Relaxed structures: amorphous Ge21Sn15Te53S11

A learned potential made each cell by melting and quenching, and DFT then relaxed it at 0 K.

A cell of the glass, with its volume free (21 Ge, 11 S, 15 Sn and 53 Te atoms), relaxed in r2SCAN+rVV10:
100
Lattice="14.8124 0 0 0 14.8124 0 0 0 14.8124" pbc="T T T"
Te 14.669 0.853 0.197
Te 12.456 12.109 0.307
Sn 2.01 11.417 0.357
Te 6.166 11.684 0.715
Te 10.307 6.99 0.881
Ge 8.093 9.678 1.042
Te 2.565 4.017 1.083
Te 3.009 14.183 1.256
Sn 10.756 3.954 1.433
Ge 0.61 7.893 1.498
Te 4.328 1.985 1.566
Te 13.845 4.818 1.982
Te 10.99 0.748 2.15
Sn 6.573 3.791 2.342
Te 9.613 11.763 2.38
Ge 13.566 0.754 2.578
Te 14.679 10.252 2.581
Te 6.057 6.542 2.779
Te 4.04 10.41 3.139
Te 7.076 0.441 3.432
S 14.495 13.735 3.39
Sn 6.936 12.385 3.687
S 8.736 3.901 3.789
Sn 8.877 6.887 3.837
Te 1.933 6.891 3.872
Te 14.288 2.848 4.036
Ge 1.845 9.534 4.14
Te 10.997 10.398 4.392
S 7.45 9.172 4.587
Te 3.08 14.713 4.891
Sn 11.445 2.719 5.191
Ge 5.435 0.945 5.406
Te 5.05 3.544 5.366
Te 11.588 5.855 5.401
Ge 13.566 13.055 5.424
Te 11.198 14.435 5.415
Sn 13.671 7.891 5.622
Ge 7.561 4.061 5.702
Sn 5.194 9.618 5.694
Ge 8.883 10.27 5.945
Te 3.876 7.04 6.086
S 7.769 6.188 6.297
Te 1.538 10.503 6.61
Te 7.656 12.423 6.669
Ge 4.105 11.863 7.047
S 14.601 14.75 7.028
S 8.789 2.927 7.186
Ge 2.028 0.316 7.256
Te 0.25 6.314 7.721
Te 2.076 2.857 7.829
Sn 9.897 5.613 7.845
Te 5.974 0.415 7.884
Te 12.461 9.477 7.907
Te 12.269 3.092 8.023
Te 9.504 8.934 8.145
Te 11.182 13.502 8.081
Sn 2.492 8.271 8.445
Te 6.479 8.477 8.369
Te 5.596 4.924 8.805
Ge 7.321 2.496 9.06
Sn 14.507 13.153 9.133
Te 2.721 13.558 9.22
Te 4.744 10.485 9.338
Ge 11.809 0.905 9.37
Ge 13.647 7.683 9.491
Sn 14.587 3.735 9.966
Te 3.984 2.9 10.177
Te 7.208 12.42 10.788
Te 13.919 0.688 10.896
Te 9.753 1.27 10.937
Te 0.238 9.404 10.898
Te 12.464 6.061 11.016
Te 11.419 11.919 11.018
Te 2.277 5.771 11.202
Ge 6.246 5.718 11.252
Sn 8.135 9.36 11.331
Te 8.856 5.978 11.53
Ge 9.483 13.525 11.594
Te 5.436 8.115 11.97
Te 2.314 1.309 12.265
Te 3.362 11.972 12.511
Te 5.381 3.686 12.69
Ge 0.947 7.55 12.675
S 0.138 4.11 12.993
Ge 2.49 3.853 13.254
Sn 11.524 9.989 13.307
S 5.877 0.193 13.4
Te 14.7 12.134 13.418
Ge 6.972 13.029 13.447
Ge 3.762 14.289 13.578
S 8.951 10.151 13.702
S 9.097 13.815 13.815
S 11.672 3.308 13.887
Sn 11.774 0.168 14.12
Ge 8.398 6.06 14.192
Te 13.698 7.171 14.322
Te 2.59 8.521 14.521
Ge 13.745 3.26 14.622
Te 8.206 3.487 14.729
Te 6.056 7.205 14.749

A cell of the glass, with its volume free (21 Ge, 11 S, 15 Sn and 53 Te atoms), relaxed in r2SCAN+rVV10:
100
Lattice="14.8277 0 0 0 14.8277 0 0 0 14.8277" pbc="T T T"
Te 3.845 4.56 0.438
Ge 13.453 2.431 0.713
Te 7.609 3.377 0.729
Te 7.807 13.848 0.696
Te 0.756 7.391 1.001
Te 1.54 11.77 1.092
Te 0.221 0.375 1.177
Ge 4.124 11.958 1.438
S 14.46 4.266 1.522
Ge 10.161 10.79 1.597
Te 4.323 14.679 1.607
S 4.105 8.379 1.81
Te 11.186 2.238 1.938
Te 10.32 13.457 1.859
Ge 7.809 7.585 1.954
Ge 4.085 6.196 2.409
Te 10 6.184 2.375
Sn 1.843 3.076 2.633
Te 12.336 9.592 2.652
Te 8.021 10.032 2.861
Te 6.554 14.529 3.23
Te 6.446 6.032 3.535
S 4.599 11.355 3.572
Ge 3.497 9.396 3.737
Ge 14.7 0.035 3.755
Te 0.903 9.607 3.949
Te 2.294 5.545 4.143
Ge 11.134 7.719 4.101
Te 12.767 13.172 4.062
Te 2.058 13.765 4.591
Te 14.474 2.383 4.85
Sn 11.195 0.956 5.043
Te 3.816 1.457 5.1
Te 9.013 3.29 5.053
Te 12.899 6.023 5.118
Te 5.309 3.801 5.895
Te 9.185 13.842 5.983
Sn 0.599 7.609 6.084
Te 3.951 8.41 6.122
Te 9.903 8.95 6.087
Te 6.804 8.622 6.165
Te 0.509 11.721 6.336
Ge 7.205 1.875 6.574
Sn 11.375 11.895 6.669
Sn 1.524 1.376 6.978
Te 5.366 12.708 7.009
Ge 10.284 3.387 7.324
S 11.84 1.851 7.447
Te 1.726 4.443 7.376
Te 13.673 9.59 7.514
Ge 7.309 6.079 7.617
Te 11.913 5.525 7.833
Ge 6.882 10.707 7.894
Te 13.729 13.524 7.991
Ge 4.179 4.187 8.237
Sn 3.102 10.946 8.271
Ge 10.717 8.022 8.572
Te 8.213 3.1 8.897
Sn 8.732 14.036 8.94
Te 9.327 11.087 8.985
S 8.598 7.227 9.243
Te 5.187 6.316 9.276
Te 4.594 1.922 9.591
Sn 0.224 4.756 9.886
Sn 5.411 13.283 9.918
Te 11.419 0.04 10.007
Te 0.195 1.823 9.954
Te 2.448 13.369 9.97
Te 0.721 9.438 10.137
Te 5.545 10.244 10.135
Sn 14.248 11.955 10.332
S 10.918 4.548 10.485
Te 11.749 10.839 11.035
Ge 2.476 2.466 11.09
S 2.39 4.691 11.261
Ge 9.003 5.977 11.347
S 10.215 7.92 11.822
Sn 9.27 1.705 11.893
Ge 11.045 13.195 11.993
Te 13.678 6.741 12.13
Te 2.637 9.698 12.335
Ge 12.138 4.69 12.385
Te 8.493 13.636 12.407
Te 14.75 13.704 12.466
Te 13.448 2.443 12.88
Te 6.569 2.846 13.023
Sn 2.857 12.632 12.98
Sn 5.295 0.181 13.461
Te 2.652 1.55 13.501
S 10.621 4.942 13.995
S 13.797 10.125 13.953
Sn 1.038 4.949 14.055
Ge 9.98 8.132 14.052
Te 7.385 7.586 14.236
S 10.143 10.441 14.227
Te 12.477 13.563 14.15
Te 5.361 10.991 14.291
Ge 9.923 2.743 14.491
Ge 1.052 9.603 14.476
Sn 12.852 7.915 14.755

A cell of the glass, with its volume free (21 Ge, 11 S, 15 Sn and 53 Te atoms), relaxed in r2SCAN+rVV10:
100
Lattice="14.6681 0 0 0 14.6681 0 0 0 14.6681" pbc="T T T"
Ge 11.11 3.905 0.349
Te 8.351 3.535 0.391
Ge 6.827 13.188 0.517
Te 14.584 2.939 0.635
Te 14.079 13.283 0.567
Ge 5.935 7.01 0.707
S 11.615 1.673 1.155
Te 12.882 9.016 1.382
Ge 2.664 12.706 1.428
Sn 2.707 5.869 1.595
Te 4.97 11.389 1.674
Ge 9.856 0.318 1.932
Ge 0.118 0.73 1.979
Te 9.048 10.761 1.974
Te 7.988 6.449 2.099
Sn 13.839 6.263 2.224
S 4.555 7.729 2.328
Te 2.724 0.486 2.427
Te 11.112 12.67 2.625
Te 0.751 11.523 2.73
Te 11.335 4.926 2.878
Te 7.373 14.449 2.958
Te 4.624 4.051 3.112
Sn 10.468 8.345 3.136
Ge 5.863 6.442 3.977
Ge 1.825 7.426 3.975
Te 13.419 0.209 4.142
Te 0.66 3.92 4.208
Te 2.708 9.962 4.305
Te 10.626 1.939 4.603
S 14.265 7.605 4.551
Sn 8.879 12.326 4.623
Te 4.927 13.066 4.623
Te 8.023 3.045 4.883
Ge 3.039 4.257 5.201
Te 6.248 9.321 5.384
Te 11.101 10.159 5.628
Te 8.607 7.887 5.884
Te 13.366 11.816 6.016
Ge 0.28 1.485 6.063
Te 3.089 6.697 6.207
Te 11.426 6.118 6.313
Ge 6.652 11.775 6.346
Te 10.012 14.46 6.411
Te 4.625 2.218 6.49
Sn 14.465 5.825 6.496
Ge 7.387 0.955 6.575
S 1.704 14.13 6.631
Ge 3.96 14.331 6.698
Te 2.738 10.495 7.02
Sn 8.88 4.364 7.524
Ge 0.237 10.595 7.734
S 6.29 5.274 7.825
Te 13.042 0.689 7.951
Te 12.238 3.442 7.972
Sn 10.576 8.269 8.108
Te 9 11.508 8.331
Te 1.656 3.266 8.439
Te 14.149 8.234 8.685
Te 5.305 13.046 8.672
Sn 1.132 0.26 9.121
Te 7.938 1.934 9.053
Sn 5.063 3.098 9.344
S 9.243 6.322 9.633
Ge 6.973 6.471 9.566
Te 5.862 8.775 9.699
Te 1.888 7.575 9.837
Te 0.601 12.125 9.843
Te 11.394 10.856 10.123
Te 3.778 0.272 10.302
Sn 8.073 13.472 10.322
Ge 8.396 9.639 10.461
Te 12.908 5.059 10.62
Ge 0.442 3.618 10.72
Te 11.085 13.716 10.943
S 6.617 5.351 11.505
Te 14.553 1.216 11.7
Sn 1.571 9.827 11.706
Te 10.754 2.117 11.813
S 7.81 11.379 11.974
Te 6.478 0.981 12.213
Sn 9.251 5.301 12.163
Te 4.271 11.692 12.193
Sn 4.434 6.771 12.257
Te 13.278 10.271 12.352
Te 2.174 4.464 12.457
Sn 10.194 11.534 12.944
Te 13.893 6.235 13.256
Ge 8.732 1.609 13.368
Te 9.676 8.069 13.365
Ge 12.255 8.195 13.639
Te 1.908 12.765 13.57
Ge 11.875 0.398 13.714
Sn 2.079 1.722 13.657
S 6.139 8.581 13.73
Ge 4.357 9.989 14.143
S 9.525 14.283 14.287
S 4.894 5.311 14.398
Te 2.229 8.503 14.376
Te 5.215 0.65 14.654

A cell of the glass, with its volume free (21 Ge, 11 S, 15 Sn and 53 Te atoms), relaxed in r2SCAN+rVV10:
100
Lattice="14.7109 0 0 0 14.7109 0 0 0 14.7109" pbc="T T T"
Ge 1.187 13.887 0.049
Te 3.703 13.229 0.389
Sn 9.287 14.404 0.679
Te 13.953 12.303 0.79
Ge 4.262 8.203 1.014
S 0.903 1.06 1.41
Te 11.067 10.465 1.44
Ge 1.049 4.287 1.461
Te 7.034 12.491 1.487
Te 12.993 4.636 1.64
Te 9.61 6.04 2.005
Sn 6.783 6.659 1.999
Te 4.434 2.228 2.057
S 1.692 6.486 2.094
Sn 13.091 0.273 2.42
Ge 2.47 0.737 3.025
Te 8.261 1.807 2.972
Ge 14.435 7.108 3.121
Te 3.046 12.903 3.12
S 10.649 13.544 3.085
Te 0.191 9.945 3.273
Ge 6.305 14.443 3.329
Te 4.312 9.548 3.408
Sn 8.915 11.44 3.484
Ge 12.255 9.817 3.684
Te 6.962 8.878 3.97
S 5.969 5.324 4.114
Ge 4.839 3.41 4.342
Te 12.644 2.721 4.358
Ge 9.387 0.028 4.526
Sn 3.399 6.899 4.675
Te 11.31 7.599 4.759
Te 14.164 13.652 4.869
S 7.641 13.416 5.082
Te 2.386 4.06 5.186
Te 1.473 1.293 5.435
Te 0.749 8.275 5.501
S 11.869 11.181 5.457
Ge 12.789 0.85 6.148
Te 6.185 2.008 6.178
Sn 7.565 6.57 6.332
Te 2.092 12.176 6.427
Te 8.609 3.727 6.491
Ge 10.843 9.483 6.515
Sn 3.959 14.449 6.654
Te 13.794 4.755 6.806
Te 10.43 0.109 6.896
Te 4.209 10.432 6.902
Te 8.559 10.556 7.236
Te 4.812 6.806 7.367
Te 11.276 5.627 7.621
Sn 4.294 3.87 7.952
Te 14.293 0.558 8.339
Te 5.652 12.339 8.376
Te 12.31 8.905 8.599
Ge 0.356 6.032 8.849
S 8.514 6.883 8.933
Te 7.574 0.486 8.992
Ge 8.319 3.014 9.034
Te 1.342 8.571 9.16
Te 3.301 0.818 9.324
Ge 7.323 8.848 9.28
Te 12.126 11.573 9.381
Ge 9.48 11.535 9.66
Te 2.481 5.025 10.129
Te 13.857 2.573 10.159
Te 10.61 3.66 10.161
Te 6.226 4.1 10.161
Ge 3.922 13.114 10.255
S 13.593 6.124 10.611
Sn 10.528 7.589 10.607
S 10.898 14.568 10.708
S 8.909 9.663 10.933
Te 2.033 11.462 10.854
Ge 5.732 1.401 10.977
Te 4.671 7.969 11.163
Ge 8.782 13.546 11.243
Ge 0.129 7.86 11.402
Sn 1.634 2.808 11.883
Ge 10.367 1.669 11.973
Te 5.579 13.438 12.189
Te 0.628 0.173 12.442
Te 13.026 9.431 12.472
Te 8.376 5.759 12.55
Sn 4.149 10.587 12.731
Sn 2.302 6.846 12.761
Sn 12.451 13.385 12.813
Te 7.921 1.409 13.005
Te 4.249 2.79 13.119
Ge 6.114 7.052 13.14
Sn 12.84 4.474 13.417
Te 9.882 12.096 13.457
S 0.746 4.54 13.594
Te 11.842 1.326 14.161
Te 12.997 7.328 14.492
Te 2.158 9.259 14.509
Te 4.425 5.486 14.616
Sn 10.103 8.071 14.591
Te 6.638 9.175 14.603
Te 8.707 4.039 14.705

A cell of the glass, with its volume free (21 Ge, 11 S, 15 Sn and 53 Te atoms), relaxed in r2SCAN+rVV10:
100
Lattice="14.7953 0 0 0 14.7953 0 0 0 14.7953" pbc="T T T"
Te 11.095 10.978 0.222
Ge 2.296 11.259 0.41
Sn 9.384 13.626 0.6
Te 12.977 4.485 0.831
Te 8.9 1.869 1.067
Te 0.297 2.434 1.095
Ge 0.845 13.108 1.175
Te 3.674 7.273 1.341
Sn 5.985 1.048 1.362
Te 7.67 5.161 1.419
Ge 0.511 5.923 1.4
Ge 6.301 11.313 1.359
Te 14.314 8.387 1.478
Ge 6.293 7.418 1.642
Te 2.532 0.361 1.799
S 11.964 0.172 2.043
Te 10.033 9.958 2.526
Te 3.975 11.266 2.496
S 14.227 12.077 2.629
Ge 10.868 2.078 3.096
Te 5.378 4.164 3.214
Te 11.11 6.702 3.194
Te 8.066 11.835 3.25
Ge 13.124 13.787 3.577
Te 13.129 4.709 3.873
Te 6.601 8.468 4.017
Te 6.319 0.133 4.122
Ge 3.121 1.954 4.061
Sn 1.637 12.95 4.584
Te 1.745 5.855 4.743
S 14.607 0.041 4.786
Sn 8.52 6.263 4.826
Te 11.207 12.552 4.837
Te 13.716 9.462 4.904
Ge 6.51 2.579 5.039
Te 0.916 3.218 5.107
Sn 4.605 6.563 5.105
Te 10.055 0.753 5.303
Ge 11.776 7.746 5.521
Te 3.414 0.081 6.041
Te 8.878 3.215 6.004
Te 3.198 8.878 6.426
Te 4.834 11.172 6.359
Te 9.594 8.475 6.658
Te 12.757 5.608 6.781
S 1.157 11.902 6.908
Te 4.743 2.927 7.015
Ge 13.92 11.023 7.018
Sn 0.343 7.341 7.14
Te 5.956 5.43 7.362
Te 12.144 12.957 7.417
Te 7.339 13.657 7.446
Te 13.807 1.478 7.865
Sn 1.587 14.734 8.405
Te 8.979 11.849 8.827
Te 6.752 8.308 8.874
Ge 4.721 11.641 8.933
Ge 4.057 7.684 8.982
Te 13.668 9.362 8.977
Te 1.527 5.382 9.093
Sn 11.305 7.282 9.38
Te 10.059 1.392 9.547
Ge 0.473 3.042 9.542
Ge 6.248 14.739 9.612
S 4.156 13.718 9.736
Ge 6.819 10.748 9.789
S 2.286 1.812 9.984
Te 6.423 2.524 10.032
Ge 12.554 0.95 10.135
Te 9.133 5.342 10.138
Te 3.096 10.008 10.175
Te 0.698 12.701 10.408
Te 12.791 13.181 10.734
Sn 0.476 7.724 11.035
Te 10.303 9.516 11.04
S 7.258 13.786 11.342
S 12.955 6.628 11.375
Te 13.516 2.901 11.618
Ge 8.966 0.424 11.724
Sn 8.145 7.575 11.836
Te 4.969 6.794 11.869
S 6.577 10.592 11.987
Sn 10.191 3.993 12.466
Ge 4.564 9.534 12.608
Te 7.535 2.396 12.72
Te 14.391 10.104 12.705
Sn 1.882 14.252 12.654
S 10.42 14.176 12.984
Sn 12.001 8.378 13.236
Sn 1.718 2.738 13.253
Te 1.02 5.741 13.385
S 3.256 12.235 13.422
Ge 3.63 5.875 13.889
Te 14.091 13.58 13.952
Te 4.341 3.443 14.337
Te 9.756 6.284 14.273
Sn 12.698 1.341 14.491
Ge 1.385 9.016 14.451
Te 6.498 13.36 14.554
Te 7.147 9.198 14.763

A cell of the glass, with its volume free (21 Ge, 11 S, 15 Sn and 53 Te atoms), relaxed in r2SCAN+rVV10:
100
Lattice="14.6217 0 0 0 14.6217 0 0 0 14.6217" pbc="T T T"
Te 6.727 4.892 0.075
Te 8.232 12.192 0.065
Ge 0.129 6.659 0.209
Sn 3.398 1.548 0.529
Te 4.143 7.687 0.697
Te 8.328 7.941 0.773
S 8.096 1.388 1.407
Te 11.875 14.439 1.527
Te 0.441 2.512 1.6
Ge 2.364 9.622 1.587
Te 10.83 4.049 1.732
Te 4.005 13.228 1.766
Ge 6.68 3.118 1.904
Sn 12.865 9.494 1.932
Te 9.436 10.304 1.864
Sn 0.065 13.626 2.06
Ge 6.218 6.605 2.291
Sn 7.173 13.687 2.501
S 4.724 2.345 2.559
Te 0.565 7.667 2.582
Te 6.118 10.982 3.244
Sn 9.592 1.992 3.516
Te 12.776 4.34 3.677
Te 9.978 13.172 3.68
Te 14.035 11.495 3.882
Te 7.69 4.306 4.037
Te 3.784 5.606 4.045
Te 10.835 8.266 4.22
Te 2.733 9.725 4.43
Te 0.215 0.258 4.891
Te 1.384 2.822 4.878
Te 6.992 8.27 4.906
Te 3.853 14.276 4.979
Te 6.581 0.221 5.149
Ge 4.445 11.698 5.188
Ge 11.844 6.16 5.339
Ge 4.401 7.795 5.28
Ge 5.291 3.676 5.409
Sn 11.946 1.008 5.597
Sn 11.813 10.614 5.946
Te 8.876 11.682 5.859
Te 14.074 6.088 6.782
Te 14.572 8.824 6.808
Ge 7.81 6.724 6.976
Te 9.097 1.233 7.122
Te 10.06 5.128 7.075
Te 1.456 11.801 7.185
Te 2.709 2.968 7.298
S 5.24 11.231 7.26
Te 12.474 3.169 7.553
Te 12.321 13.333 7.645
Te 5.99 4.99 7.698
Ge 9.692 13.397 7.695
Te 3.825 7.642 7.814
S 11.039 9.4 8.245
Ge 3.367 10.238 8.165
Te 2.429 13.925 8.609
Te 7.534 8.703 8.79
Sn 6.122 14.232 8.95
Ge 13.135 8.979 8.971
Te 1.49 4.644 9.147
Sn 8.586 3.41 9.289
Ge 12.055 1.234 9.524
Te 8.488 12.402 9.758
S 14.341 1.248 9.96
Te 4.324 2.047 10.155
Sn 10.06 7.836 10.189
Ge 11.388 11.619 10.311
S 13.714 10.63 10.393
Ge 0.44 13.655 10.419
Te 12.935 6.85 10.467
S 7.665 1.274 10.586
Ge 2.189 7.672 10.684
Te 3.054 10.275 10.739
Te 11.011 3.427 11
Ge 6.614 7.728 11.105
S 5.41 13.007 11.1
Te 4.505 6.303 11.207
Sn 1.41 2.747 11.396
Te 8.479 5.917 11.709
Ge 4.307 0.093 11.902
Ge 6.328 2.711 12.079
S 6.68 9.709 12.094
Te 11.795 13.816 12.062
Te 10.317 9.892 12.257
Sn 8.858 14.264 12.278
S 14.086 3.965 12.599
Sn 13.119 9.084 12.556
Te 1.799 14.53 12.723
Te 1.354 8.406 13.227
Te 9.616 2.481 13.252
S 5.602 0.914 13.594
Te 3.207 4.106 13.59
Te 3.894 11.775 14.046
Te 14.07 11.317 14.333
Ge 0.774 4.334 14.387
Ge 11.503 12.354 14.361
Sn 12.452 2.254 14.496
Te 12.22 6.96 14.501
Sn 6.032 9.777 14.526
